Relaxed crystal structures

Mg8Hg24Te32Br (R3m), no spin, relaxed in r2SCAN+rVV10:
{"group": "R3m", "cell": {"a": 18.499, "c": 22.575}, "sites": [["Mg", "3a", 0, 0, 0], ["Mg", "3a", 0, 0, 0.4937], ["Mg", "9b", 0.1651, 0.8349, 0.8314], ["Mg", "9b", 0.1671, 0.8329, 0.3339], ["Hg", "9b", 0.0824, 0.9176, 0.664], ["Hg", "9b", 0.0834, 0.9166, 0.1673], ["Hg", "9b", 0.2452, 0.7548, 0.0004], ["Hg", "9b", 0.2492, 0.7508, 0.4975], ["Hg", "18c", 0.0786, 0.4105, 0.1686], ["Hg", "18c", 0.0862, 0.4176, 0.6666], ["Te", "3a", 0, 0, 0.1236], ["Te", "3a", 0, 0, 0.619], ["Te", "9b", 0.0832, 0.9168, 0.7899], ["Te", "9b", 0.0861, 0.9139, 0.2906], ["Te", "9b", 0.1635, 0.8365, 0.9551], ["Te", "9b", 0.1657, 0.8343, 0.4584], ["Te", "9b", 0.244, 0.756, 0.1299], ["Te", "9b", 0.2516, 0.7484, 0.6235], ["Te", "18c", 0.0829, 0.4154, 0.2938], ["Te", "18c", 0.0876, 0.4167, 0.7915], ["Br", "3a", 0, 0, 0.3837]]}

MgHg3Te4 (P-43m), relaxed in SCAN:
{"group": "P-43m", "cell": {"a": 6.482}, "sites": [["Mg", "1a", 0, 0, 0], ["Hg", "3c", 0, 0.5, 0.5], ["Te", "4e", 0.2491, 0.2491, 0.2491]]}

Mg3N2 (Ia-3), no spin, relaxed in r2SCAN+rVV10:
{"group": "Ia-3", "cell": {"a": 9.916}, "sites": [["Mg", "48e", 0.3892, 0.1523, 0.3822], ["N", "8b", 0.25, 0.25, 0.25], ["N", "24d", 0.9691, 0, 0.25]]}
